Relaxed structures from a DFT study of interstitial Li at the I1 stacking fault on (0001) in GaN (P63mc)

They can include metastable forms and reference structures, such as a clean host or a free molecule. Learned potentials proposed many of the starting structures, and made any amorphous part.

A guest at one site (Ga108LiN108, charge +1), relaxed in r2SCAN:
217
Lattice="9.551 -5.5143 0 0 11.0286 0 -1.5918 0.9191 23.3344" pbc="T T T"
N 6.375 0.001 1.946
N 7.956 2.752 1.946
N -0.004 5.521 1.946
N 3.187 5.521 1.946
N 6.36 5.515 1.946
N 4.779 8.266 1.946
N 7.961 -2.758 1.955
N 3.188 -0.002 1.961
N 1.592 2.762 1.961
N 4.774 2.757 1.955
N 1.592 8.274 1.955
N -0.004 11.027 1.961
Ga 1.592 -0.919 2.582
Ga 4.792 -0.928 2.558
Ga 7.963 -0.918 2.582
Ga -0.001 1.839 2.582
Ga 3.184 1.839 2.582
Ga 6.365 1.835 2.582
Ga 1.592 4.615 2.558
Ga 4.772 4.596 2.582
Ga 7.943 4.586 2.558
Ga 6.369 7.35 2.582
Ga -0.002 7.357 2.582
Ga 3.186 7.357 2.582
N 4.821 -0.945 4.52
N 7.971 -0.922 4.542
N 6.358 1.831 4.542
N 1.592 4.649 4.52
N 4.764 4.592 4.542
N 7.914 4.57 4.52
N 6.376 7.345 4.542
N -0.003 7.365 4.542
N 3.186 7.365 4.542
N 1.592 -0.902 4.559
N 0.014 1.831 4.559
N 3.17 1.831 4.559
Ga 3.266 -0.047 5.108
Ga 1.592 2.854 5.108
Ga -0.083 10.982 5.108
Ga 7.96 -2.757 5.184
Ga 6.387 -0.001 5.182
Ga 7.947 2.741 5.182
Ga 4.774 2.757 5.184
Ga -0.008 5.533 5.182
Ga 3.192 5.533 5.182
Ga 6.347 5.513 5.182
Ga 1.592 8.273 5.184
Ga 4.787 8.256 5.182
Li 1.592 0.92 6.394
N 4.764 -2.751 7.134
N 7.938 -2.744 7.138
N 0.03 0.018 7.117
N 3.154 0.018 7.117
N 6.357 0.008 7.134
N 1.592 2.724 7.117
N 4.797 2.77 7.138
N 7.971 2.763 7.134
N -0.001 5.502 7.134
N 3.185 5.502 7.134
N 6.378 5.522 7.134
N 1.592 8.247 7.138
Ga 4.766 -0.913 7.778
Ga 7.947 -0.908 7.786
Ga 6.382 1.845 7.786
Ga -0.066 1.877 7.838
Ga 3.25 1.877 7.838
Ga 1.592 4.585 7.778
Ga 4.788 4.606 7.786
Ga 7.969 4.601 7.778
Ga -0.002 7.337 7.786
Ga 3.186 7.337 7.786
Ga 6.352 7.359 7.786
Ga 1.592 10.034 7.838
N 6.364 -3.673 9.732
N 4.769 -0.915 9.724
N 7.955 -0.917 9.732
N 6.37 1.842 9.732
N 1.592 4.589 9.724
N 4.78 4.597 9.732
N 7.966 4.6 9.724
N 0.001 7.349 9.732
N 3.183 7.349 9.732
N -0.007 1.843 9.756
N 3.19 1.843 9.756
N 1.592 10.102 9.756
Ga 4.771 -2.755 10.378
Ga 7.945 -2.748 10.394
Ga 3.188 -0.002 10.392
Ga 6.364 0.004 10.378
Ga 1.592 2.763 10.392
Ga 4.79 2.766 10.394
Ga 7.963 2.759 10.378
Ga -0.001 5.511 10.378
Ga 3.185 5.511 10.378
Ga 6.371 5.518 10.378
Ga 1.592 8.256 10.394
Ga -0.004 11.027 10.392
N 4.774 -2.755 12.325
N 7.956 -2.755 12.335
N 0 0.001 12.333
N 3.184 0.001 12.333
N 6.365 0.001 12.325
N 1.592 2.758 12.333
N 4.779 2.76 12.335
N 7.961 2.759 12.325
N 0.001 5.513 12.325
N 3.183 5.513 12.325
N 6.369 5.516 12.325
N 1.592 8.269 12.335
Ga 7.958 -4.594 12.98
Ga 3.184 -1.839 12.98
Ga 6.364 -1.835 12.979
Ga 1.592 0.92 12.981
Ga 4.777 0.92 12.98
Ga 7.959 0.92 12.973
Ga -0.001 3.678 12.98
Ga 3.185 3.678 12.98
Ga 6.371 3.679 12.979
Ga 1.592 6.43 12.979
Ga 4.776 6.434 12.973
Ga 0 9.19 12.98
N 7.959 -4.594 14.925
N 3.184 -1.838 14.925
N 6.366 -1.837 14.924
N 1.592 0.92 14.926
N 4.776 0.92 14.925
N 7.959 0.92 14.921
N 0 3.677 14.925
N 3.184 3.677 14.925
N 6.368 3.678 14.924
N 1.592 6.433 14.924
N 4.776 6.434 14.921
N 0 9.191 14.925
Ga 4.775 -2.757 15.566
Ga 7.959 -2.756 15.566
Ga 0 0.001 15.567
Ga 3.184 0.001 15.567
Ga 6.368 0.001 15.566
Ga 1.592 2.758 15.567
Ga 4.776 2.758 15.566
Ga 7.959 2.757 15.566
Ga -0.001 5.515 15.566
Ga 3.184 5.515 15.566
Ga 6.367 5.516 15.566
Ga 1.592 8.271 15.566
N 4.776 -2.757 17.516
N 7.959 -2.757 17.516
N 0 0.001 17.516
N 3.183 0.001 17.516
N 6.368 0.001 17.516
N 1.591 2.758 17.516
N 4.776 2.758 17.516
N 7.959 2.758 17.516
N 0 5.515 17.516
N 3.184 5.515 17.516
N 6.367 5.515 17.516
N 1.592 8.272 17.516
Ga 7.959 -4.594 18.155
Ga 3.184 -1.837 18.153
Ga 6.368 -1.838 18.153
Ga 1.592 0.92 18.155
Ga 4.776 0.92 18.153
Ga 7.959 0.92 18.154
Ga 0 3.677 18.155
Ga 3.183 3.677 18.153
Ga 6.367 3.677 18.153
Ga 1.592 6.434 18.153
Ga 4.776 6.434 18.154
Ga 0 9.192 18.153
N 7.959 -4.594 20.108
N 3.184 -1.837 20.106
N 6.369 -1.838 20.106
N 1.592 0.92 20.108
N 4.775 0.919 20.106
N 7.96 0.92 20.107
N 0 3.677 20.108
N 3.182 3.676 20.106
N 6.367 3.677 20.106
N 1.591 6.434 20.106
N 4.776 6.434 20.107
N 0 9.193 20.106
Ga 4.776 -2.756 20.738
Ga 7.959 -2.757 20.742
Ga 0 0.001 20.742
Ga 3.184 0.001 20.741
Ga 6.368 0 20.738
Ga 1.592 2.758 20.742
Ga 4.775 2.758 20.738
Ga 7.96 2.759 20.738
Ga 0 5.515 20.741
Ga 3.183 5.514 20.738
Ga 6.368 5.515 20.741
Ga 1.591 8.273 20.738
N 4.777 -2.756 22.694
N 7.96 -2.757 22.701
N 0 0.002 22.701
N 3.184 0.001 22.698
N 6.368 -0.001 22.694
N 1.591 2.757 22.701
N 4.774 2.758 22.694
N 7.96 2.759 22.694
N 0 5.515 22.699
N 3.183 5.513 22.694
N 6.367 5.515 22.699
N 1.591 8.274 22.694
Ga 7.959 -4.595 23.33
Ga 6.367 -1.837 23.328
Ga 1.592 0.919 23.329
Ga 4.778 0.92 23.322
Ga 7.957 0.922 23.322
Ga 0 3.678 23.33
Ga 3.184 3.677 23.328
Ga 6.366 3.674 23.322
Ga 1.594 6.436 23.322
Ga 4.773 6.435 23.322
Ga 0 9.191 23.328
Ga 3.185 9.188 23.322

A guest at one site (Ga108LiN108, charge +1), relaxed in r2SCAN:
217
Lattice="9.551 -5.5143 0 0 11.0286 0 -1.5918 0.9191 23.3344" pbc="T T T"
Ga 7.959 -2.756 -0.001
Ga 0 0.001 0.001
Ga 3.183 0.001 0.001
Ga 1.592 2.758 0.001
Ga 4.775 2.758 -0.001
Ga 1.592 8.273 -0.001
N 4.775 -2.755 1.953
N 7.959 -2.756 1.957
N 0.001 0.001 1.96
N 3.183 0.001 1.96
N 6.366 0.001 1.953
N 1.592 2.757 1.96
N 4.775 2.758 1.957
N 7.96 2.76 1.953
N 0.001 5.514 1.953
N 3.183 5.514 1.953
N 6.369 5.515 1.953
N 1.592 8.272 1.957
Ga 1.592 -0.919 2.588
Ga 4.775 -0.918 2.587
Ga 7.958 -0.915 2.581
Ga -0.001 1.839 2.588
Ga 3.184 1.839 2.588
Ga 6.37 1.838 2.581
Ga 1.592 4.596 2.587
Ga 4.777 4.599 2.581
Ga 7.959 4.596 2.587
Ga -0.002 7.351 2.581
Ga 3.186 7.351 2.581
Ga 6.364 7.353 2.581
N 4.774 -0.917 4.548
N 7.956 -0.912 4.538
N 6.375 1.839 4.538
N 1.592 4.594 4.548
N 4.779 4.603 4.538
N 7.961 4.597 4.548
N -0.004 7.347 4.538
N 3.187 7.347 4.538
N 6.36 7.353 4.538
N -0.004 1.841 4.554
N 3.188 1.841 4.554
N 1.592 10.106 4.554
Ga 7.943 -2.747 5.151
Ga -0.001 0.001 5.175
Ga 3.185 0.001 5.175
Ga 6.366 0.005 5.175
Ga 1.592 2.759 5.175
Ga 4.792 2.768 5.151
Ga 7.963 2.758 5.175
Ga -0.002 5.512 5.175
Ga 3.186 5.512 5.175
Ga 6.369 5.519 5.175
Ga 1.592 8.253 5.151
Ga 4.772 8.272 5.175
N 7.913 -2.73 7.113
N 6.358 0.009 7.135
N 4.821 2.785 7.113
N 7.971 2.762 7.135
N -0.003 5.503 7.135
N 3.186 5.503 7.135
N 6.376 5.524 7.135
N 1.592 8.22 7.113
N 4.764 8.276 7.135
N 0.014 0.009 7.152
N 3.17 0.009 7.152
N 1.592 2.742 7.152
Ga -0.083 1.887 7.701
Ga 3.267 1.887 7.701
Ga 1.592 10.015 7.701
Ga 4.775 -0.918 7.777
Ga 7.947 -0.902 7.775
Ga 6.387 1.841 7.775
Ga 1.592 4.595 7.777
Ga 4.787 4.613 7.775
Ga 7.96 4.597 7.777
Ga -0.008 7.335 7.775
Ga 3.192 7.335 7.775
Ga 6.347 7.355 7.775
Li 1.592 0.92 8.985
N 6.378 -3.682 9.727
N 1.592 -0.884 9.71
N 4.798 -0.931 9.732
N 7.97 -0.924 9.727
N 0.029 1.822 9.71
N 3.154 1.822 9.71
N 6.357 1.832 9.727
N 1.592 4.622 9.732
N 4.765 4.591 9.727
N 7.937 4.583 9.732
N -0.001 7.366 9.727
N 3.185 7.366 9.727
Ga 7.968 -2.761 10.37
Ga 3.251 -0.038 10.428
Ga 6.383 -0.004 10.378
Ga 7.948 2.747 10.378
Ga 1.592 2.835 10.428
Ga 4.766 2.753 10.37
Ga -0.004 5.531 10.378
Ga 3.188 5.531 10.378
Ga 6.352 5.511 10.378
Ga 1.592 8.283 10.37
Ga 4.787 8.261 10.378
Ga -0.067 10.991 10.428
N 4.778 -2.758 12.326
N 7.965 -2.76 12.319
N 3.189 -0.002 12.346
N 6.37 0 12.326
N 1.592 2.764 12.346
N 4.77 2.755 12.319
N 7.957 2.756 12.326
N 0 5.518 12.326
N 3.184 5.518 12.326
N 6.365 5.514 12.326
N 1.592 8.279 12.319
N -0.005 11.026 12.346
Ga 6.37 -1.839 12.974
Ga 1.592 0.92 12.982
Ga 4.786 0.923 12.987
Ga 7.959 0.92 12.98
Ga -0.008 3.685 12.987
Ga 3.192 3.685 12.987
Ga 6.365 3.676 12.974
Ga 1.592 6.437 12.974
Ga 4.776 6.434 12.98
Ga 7.949 6.437 12.987
Ga -0.003 9.181 12.987
Ga 3.187 9.181 12.987
N 7.958 -4.594 14.927
N 3.184 -1.839 14.927
N 6.369 -1.838 14.92
N 1.592 0.92 14.923
N 4.777 0.921 14.927
N 7.959 0.92 14.924
N -0.001 3.678 14.927
N 3.185 3.678 14.927
N 6.366 3.676 14.92
N 1.592 6.436 14.92
N 4.776 6.434 14.924
N 0 9.19 14.927
Ga 4.778 -2.757 15.571
Ga 7.958 -2.756 15.573
Ga -0.001 0.001 15.57
Ga 3.184 0.001 15.57
Ga 6.369 -0.001 15.571
Ga 1.592 2.759 15.57
Ga 4.777 2.759 15.573
Ga 7.957 2.757 15.571
Ga 0.001 5.518 15.571
Ga 3.183 5.518 15.571
Ga 6.366 5.514 15.571
Ga 1.592 8.271 15.573
N 4.776 -2.756 17.517
N 7.959 -2.756 17.518
N 0 0.001 17.516
N 3.184 0.001 17.516
N 6.368 0 17.517
N 1.592 2.758 17.516
N 4.776 2.758 17.518
N 7.959 2.758 17.517
N 0 5.516 17.517
N 3.183 5.516 17.517
N 6.367 5.515 17.517
N 1.592 8.272 17.518
Ga 7.959 -4.595 18.159
Ga 3.184 -1.837 18.159
Ga 6.368 -1.837 18.16
Ga 1.592 0.92 18.159
Ga 4.776 0.92 18.159
Ga 7.959 0.92 18.159
Ga 0 3.677 18.159
Ga 3.183 3.677 18.159
Ga 6.367 3.677 18.16
Ga 1.592 6.434 18.16
Ga 4.776 6.434 18.159
Ga 0 9.192 18.159
N 7.96 -4.594 20.109
N 3.184 -1.837 20.109
N 6.368 -1.837 20.109
N 1.591 0.92 20.109
N 4.775 0.92 20.109
N 7.959 0.92 20.109
N 0 3.677 20.109
N 3.183 3.677 20.109
N 6.367 3.677 20.109
N 1.592 6.434 20.109
N 4.776 6.434 20.109
N 0 9.192 20.109
Ga 4.776 -2.756 20.746
Ga 7.96 -2.756 20.747
Ga 0 0.001 20.747
Ga 3.183 0.001 20.746
Ga 6.367 0.001 20.746
Ga 1.592 2.758 20.747
Ga 4.775 2.758 20.746
Ga 7.96 2.758 20.746
Ga 0 5.515 20.746
Ga 3.184 5.515 20.746
Ga 6.368 5.516 20.746
Ga 1.592 8.273 20.746
N 4.776 -2.756 22.699
N 7.96 -2.756 22.701
N 0 0.001 22.701
N 3.182 0.002 22.699
N 6.367 0.001 22.699
N 1.592 2.758 22.701
N 4.775 2.759 22.699
N 7.96 2.758 22.699
N 0 5.514 22.699
N 3.184 5.515 22.699
N 6.369 5.516 22.699
N 1.591 8.272 22.699
Ga 3.183 -1.836 23.331
Ga 4.775 0.92 23.331
Ga 6.368 3.678 23.331
Ga -1.591 6.434 23.331
Ga 1.591 6.434 23.331
Ga 4.776 6.434 23.331

A guest at one site (Ga108LiN108, charge +1), relaxed in r2SCAN:
217
Lattice="9.551 -5.5143 0 0 11.0286 0 -1.5918 0.9191 23.3344" pbc="T T T"
Ga 4.777 -2.756 0.004
Ga 7.96 -2.756 0.006
Ga 0.001 0.001 0.005
Ga 3.184 0.001 0.005
Ga 6.369 0.001 0.004
Ga 1.592 2.758 0.005
Ga 4.776 2.758 0.004
Ga 7.96 2.759 0.004
Ga 0.001 5.515 0.005
Ga 3.184 5.515 0.004
Ga 6.369 5.515 0.005
Ga 1.593 8.273 0.004
N 4.777 -2.757 1.956
N 7.961 -2.757 1.959
N 0.001 0.002 1.958
N 3.184 0.001 1.958
N 6.369 0.001 1.956
N 1.592 2.758 1.958
N 4.776 2.758 1.957
N 7.96 2.759 1.956
N 0.001 5.514 1.958
N 3.184 5.515 1.956
N 6.369 5.516 1.958
N 1.593 8.273 1.957
Ga 6.369 -3.675 2.592
Ga 1.592 -0.918 2.592
Ga 4.777 -0.918 2.588
Ga 7.96 -0.919 2.592
Ga 0.001 1.839 2.594
Ga 3.184 1.84 2.592
Ga 6.368 1.839 2.588
Ga 1.593 4.595 2.592
Ga 4.776 4.596 2.588
Ga 7.961 4.596 2.592
Ga 0.001 7.354 2.588
Ga 3.185 7.353 2.588
N 6.369 -3.674 4.549
N 1.591 -0.918 4.549
N 4.776 -0.918 4.543
N 7.96 -0.919 4.549
N 3.184 1.84 4.549
N 6.368 1.839 4.543
N 1.593 4.595 4.549
N 4.776 4.596 4.543
N 7.962 4.596 4.549
N 0.001 7.353 4.543
N 3.185 7.353 4.543
N 0.001 1.839 4.553
Ga 4.775 -2.755 5.174
Ga 7.961 -2.756 5.182
Ga 0.001 0.001 5.182
Ga 3.186 0 5.173
Ga 6.366 0.002 5.174
Ga 1.592 2.758 5.182
Ga 4.778 2.759 5.174
Ga 7.96 2.756 5.174
Ga 0.001 5.517 5.173
Ga 3.187 5.516 5.174
Ga 6.367 5.514 5.173
Ga 1.593 8.27 5.174
N 4.773 -2.754 7.132
N 7.961 -2.757 7.149
N 0.001 0.002 7.149
N 3.188 -0.001 7.132
N 6.365 0.003 7.132
N 1.592 2.758 7.149
N 4.78 2.76 7.132
N 7.96 2.754 7.132
N 0.001 5.519 7.132
N 3.188 5.517 7.132
N 6.365 5.513 7.132
N 1.593 8.269 7.132
Ga 1.602 -0.925 7.753
Ga 4.778 -0.919 7.767
Ga 7.959 -0.907 7.753
Ga 0.001 1.839 7.773
Ga 3.195 1.835 7.753
Ga 6.368 1.839 7.765
Ga 1.594 4.607 7.753
Ga 4.774 4.595 7.767
Ga 7.951 4.59 7.753
Ga 6.358 7.349 7.753
Ga 0.001 7.356 7.767
Ga 3.185 7.353 7.765
N 4.778 -0.919 9.727
N 7.956 -0.895 9.715
N 3.206 1.832 9.715
N 6.368 1.839 9.724
N 1.597 4.619 9.715
N 4.775 4.595 9.727
N 7.943 4.581 9.715
N 6.346 7.346 9.715
N 0.001 7.355 9.727
N 3.185 7.353 9.724
N 1.61 10.095 9.715
N 0.001 1.839 9.762
Ga 7.888 -2.714 10.298
Ga 1.665 2.8 10.298
Ga 0.001 10.946 10.298
Ga 3.19 -0.002 10.362
Ga 6.36 0.011 10.363
Ga 7.956 2.746 10.363
Ga 4.789 2.76 10.363
Ga 0.001 5.522 10.362
Ga 3.193 5.525 10.363
Ga 6.363 5.512 10.362
Ga 1.597 8.26 10.363
Ga 4.764 8.275 10.363
Li 0.001 1.839 11.67
N 4.788 -2.765 12.319
N 7.99 -2.773 12.309
N 0.001 0.036 12.309
N 3.209 -0.013 12.319
N 6.382 -0.004 12.319
N 1.563 2.741 12.309
N 4.765 2.749 12.319
N 7.958 2.773 12.319
N 0.001 5.543 12.319
N 3.171 5.51 12.319
N 6.344 5.501 12.319
N 1.595 8.287 12.319
Ga 6.376 -1.842 12.966
Ga 1.668 0.877 13.032
Ga 4.794 0.913 12.973
Ga 7.957 0.939 12.973
Ga 3.176 3.672 12.966
Ga 6.354 3.666 12.973
Ga 0.001 3.764 13.032
Ga 4.759 6.428 12.973
Ga 7.885 6.391 13.032
Ga 1.595 6.453 12.973
Ga 0.001 9.201 12.966
Ga 3.199 9.18 12.973
N 3.189 -1.838 14.919
N 6.374 -1.841 14.912
N 1.601 0.915 14.947
N 4.779 0.917 14.919
N 7.961 0.924 14.919
N 0.001 3.687 14.947
N 3.178 3.674 14.912
N 6.364 3.676 14.919
N 1.591 6.439 14.919
N 4.773 6.431 14.919
N 7.952 6.43 14.947
N 0.001 9.199 14.912
Ga 4.779 -2.76 15.567
Ga 7.955 -2.753 15.582
Ga 3.2 -0.008 15.585
Ga 6.373 0 15.567
Ga 1.597 2.761 15.582
Ga 4.773 2.755 15.567
Ga 7.959 2.762 15.567
Ga 0.001 5.534 15.585
Ga 3.18 5.515 15.567
Ga 6.352 5.506 15.585
Ga 1.594 8.277 15.567
Ga 0.001 11.024 15.582
N 4.778 -2.757 17.513
N 7.96 -2.756 17.521
N 0.001 0.001 17.521
N 3.188 -0.001 17.523
N 6.37 0 17.513
N 1.593 2.758 17.521
N 4.775 2.757 17.513
N 7.96 2.76 17.513
N 0.001 5.519 17.523
N 3.183 5.514 17.513
N 6.365 5.514 17.523
N 1.593 8.274 17.513
Ga 7.959 -4.595 18.166
Ga 3.186 -1.84 18.164
Ga 6.367 -1.836 18.164
Ga 1.594 0.919 18.166
Ga 4.779 0.92 18.164
Ga 7.958 0.923 18.164
Ga 0.001 3.679 18.166
Ga 3.186 3.678 18.164
Ga 6.367 3.674 18.164
Ga 1.595 6.437 18.164
Ga 4.773 6.435 18.163
Ga 0.001 9.19 18.164
N 7.96 -4.594 20.111
N 3.185 -1.838 20.109
N 6.368 -1.837 20.11
N 1.593 0.92 20.111
N 4.777 0.92 20.109
N 7.959 0.921 20.109
N 0.001 3.677 20.111
N 3.185 3.677 20.11
N 6.368 3.676 20.109
N 1.593 6.435 20.109
N 4.776 6.435 20.109
N 0.001 9.191 20.11
Ga 4.777 -2.756 20.752
Ga 7.96 -2.756 20.752
Ga 0.001 0.001 20.752
Ga 3.185 0.001 20.751
Ga 6.369 0.001 20.752
Ga 1.593 2.758 20.752
Ga 4.776 2.758 20.752
Ga 7.96 2.758 20.753
Ga 0.001 5.516 20.751
Ga 3.185 5.515 20.753
Ga 6.367 5.515 20.751
Ga 1.593 8.273 20.752
N 4.777 -2.756 22.701
N 7.96 -2.756 22.702
N 0.001 0.001 22.701
N 3.185 0.001 22.701
N 6.369 0.001 22.701
N 1.592 2.758 22.701
N 4.776 2.758 22.701
N 7.96 2.758 22.702
N 0.001 5.515 22.701
N 3.185 5.515 22.702
N 6.368 5.516 22.701
N 1.593 8.273 22.701

A guest at one site (Ga108LiN108, charge +1), relaxed in r2SCAN:
217
Lattice="9.551 -5.5143 0 0 11.0286 0 -1.5918 0.9191 23.3344" pbc="T T T"
Ga 4.776 -2.757 0.01
Ga 7.959 -2.756 0.009
Ga 0.001 0 0.011
Ga 3.185 0 0.01
Ga 6.368 0.001 0.01
Ga 1.593 2.758 0.011
Ga 4.777 2.758 0.009
Ga 7.96 2.757 0.01
Ga 0.001 5.515 0.01
Ga 3.185 5.515 0.01
Ga 6.368 5.515 0.01
Ga 1.593 8.271 0.009
N 4.777 -2.757 1.96
N 7.96 -2.757 1.959
N 0.001 0 1.96
N 3.185 0 1.96
N 6.368 0 1.96
N 1.593 2.758 1.96
N 4.777 2.758 1.959
N 7.96 2.758 1.96
N 0.001 5.515 1.96
N 3.185 5.514 1.96
N 6.368 5.515 1.96
N 1.593 8.272 1.959
Ga 6.368 -3.676 2.597
Ga 1.593 -0.919 2.597
Ga 4.777 -0.919 2.598
Ga 7.96 -0.919 2.597
Ga 0.001 1.839 2.597
Ga 3.185 1.838 2.597
Ga 6.368 1.839 2.597
Ga 1.593 4.596 2.597
Ga 4.777 4.596 2.598
Ga 7.96 4.596 2.597
Ga 0.001 7.353 2.598
Ga 3.185 7.353 2.597
N 6.368 1.839 4.549
N 3.185 7.353 4.549
N 6.369 -3.676 4.55
N 1.593 -0.918 4.55
N 4.777 -0.919 4.551
N 7.961 -0.919 4.55
N 0.001 1.839 4.55
N 3.184 1.838 4.55
N 1.592 4.596 4.55
N 4.776 4.596 4.551
N 7.96 4.596 4.55
N 0.001 7.353 4.551
Ga 4.776 -2.758 5.183
Ga 7.96 -2.757 5.183
Ga 0.001 0.001 5.183
Ga 3.185 0 5.184
Ga 6.369 0.001 5.183
Ga 1.593 2.758 5.183
Ga 4.776 2.757 5.183
Ga 7.959 2.758 5.183
Ga 0.001 5.515 5.184
Ga 3.184 5.515 5.183
Ga 6.368 5.515 5.184
Ga 1.594 8.272 5.183
N 4.777 -2.759 7.139
N 7.96 -2.757 7.14
N 0.001 0.001 7.14
N 3.186 0 7.142
N 6.37 0.001 7.139
N 1.593 2.757 7.14
N 4.776 2.755 7.139
N 7.958 2.759 7.139
N 0.001 5.516 7.142
N 3.183 5.516 7.139
N 6.367 5.514 7.142
N 1.595 8.273 7.139
Ga 6.369 -3.676 7.769
Ga 1.593 -0.918 7.769
Ga 4.781 -0.921 7.765
Ga 7.96 -0.919 7.769
Ga 0.001 1.839 7.769
Ga 3.184 1.839 7.769
Ga 6.368 1.839 7.771
Ga 1.593 4.595 7.769
Ga 4.772 4.593 7.765
Ga 7.96 4.596 7.769
Ga 0.001 7.358 7.765
Ga 3.185 7.353 7.771
N 6.37 -3.678 9.731
N 1.594 -0.916 9.731
N 4.787 -0.925 9.723
N 7.963 -0.919 9.731
N 0.001 1.839 9.731
N 3.183 1.836 9.731
N 6.368 1.839 9.732
N 1.59 4.595 9.731
N 4.766 4.589 9.723
N 7.959 4.599 9.731
N 0.001 7.365 9.723
N 3.185 7.353 9.732
Ga 3.199 -0.008 10.334
Ga 0.001 5.531 10.334
Ga 6.354 5.506 10.334
Ga 4.778 -2.76 10.359
Ga 7.961 -2.757 10.354
Ga 0.001 0.002 10.354
Ga 6.372 0 10.359
Ga 1.592 2.757 10.354
Ga 4.775 2.755 10.359
Ga 7.959 2.761 10.359
Ga 3.181 5.515 10.359
Ga 1.594 8.275 10.359
N 7.974 -2.765 12.335
N 0.001 0.017 12.335
N 3.229 -0.025 12.298
N 6.379 -0.004 12.321
N 1.579 2.749 12.335
N 4.767 2.75 12.321
N 7.958 2.769 12.321
N 3.174 5.51 12.321
N 6.323 5.489 12.298
N 0.001 5.566 12.298
N 1.595 8.283 12.321
N 4.786 8.265 12.321
Ga 1.675 0.872 12.891
Ga 0.001 3.772 12.891
Ga 7.877 6.386 12.891
Ga 6.37 -1.839 12.965
Ga 4.796 0.918 12.963
Ga 7.952 0.937 12.963
Ga 3.183 3.676 12.965
Ga 6.357 3.66 12.963
Ga 4.757 6.432 12.963
Ga 1.601 6.452 12.963
Ga 0.001 9.193 12.965
Ga 3.196 9.175 12.963
Li 0.001 1.838 14.176
N 7.99 -4.578 14.899
N 3.173 -1.832 14.915
N 6.347 -1.825 14.919
N 1.563 0.937 14.899
N 4.766 0.927 14.915
N 7.959 0.907 14.915
N 0.001 3.642 14.899
N 3.206 3.689 14.919
N 6.38 3.682 14.915
N 1.594 6.421 14.915
N 4.787 6.441 14.915
N 0.001 9.166 14.919
Ga 7.894 -2.718 15.619
Ga 3.176 0.006 15.559
Ga 6.356 0.01 15.567
Ga 7.958 2.742 15.567
Ga 1.659 2.796 15.619
Ga 4.791 2.763 15.567
Ga 0.001 5.504 15.559
Ga 3.197 5.525 15.567
Ga 6.377 5.52 15.559
Ga 1.595 8.256 15.567
Ga 4.761 8.278 15.567
Ga 0.001 10.952 15.619
N 4.774 -2.754 17.513
N 7.954 -2.753 17.536
N 3.179 0.004 17.505
N 6.364 0.001 17.513
N 1.599 2.761 17.536
N 4.779 2.76 17.513
N 7.961 2.754 17.513
N 0.001 5.508 17.505
N 3.188 5.516 17.513
N 6.374 5.518 17.505
N 1.592 8.268 17.513
N 0.001 11.022 17.536
Ga 3.181 -1.837 18.16
Ga 6.354 -1.83 18.176
Ga 1.597 0.917 18.174
Ga 4.774 0.922 18.16
Ga 7.959 0.916 18.16
Ga 0.001 3.681 18.174
Ga 3.199 3.685 18.176
Ga 6.372 3.677 18.16
Ga 1.594 6.43 18.16
Ga 4.779 6.437 18.16
Ga 7.956 6.431 18.174
Ga 0.001 9.175 18.176
N 7.96 -4.595 20.113
N 3.183 -1.837 20.106
N 6.366 -1.836 20.115
N 1.593 0.92 20.113
N 4.775 0.92 20.106
N 7.96 0.918 20.106
N 0.001 3.676 20.113
N 3.187 3.678 20.115
N 6.369 3.678 20.106
N 1.592 6.432 20.106
N 4.778 6.434 20.106
N 0.001 9.188 20.115
Ga 4.774 -2.757 20.756
Ga 7.959 -2.756 20.759
Ga 0.001 -0.001 20.759
Ga 3.186 0 20.757
Ga 6.367 0.003 20.756
Ga 1.594 2.758 20.759
Ga 4.779 2.757 20.756
Ga 7.959 2.755 20.756
Ga 0.001 5.516 20.757
Ga 3.186 5.517 20.756
Ga 6.367 5.514 20.757
Ga 1.594 8.27 20.756
N 4.776 -2.757 22.702
N 7.96 -2.757 22.703
N 0.001 0 22.703
N 3.185 0 22.702
N 6.368 0.001 22.702
N 1.593 2.758 22.703
N 4.777 2.757 22.702
N 7.96 2.757 22.702
N 0.001 5.515 22.703
N 3.185 5.516 22.702
N 6.368 5.515 22.703
N 1.593 8.271 22.702
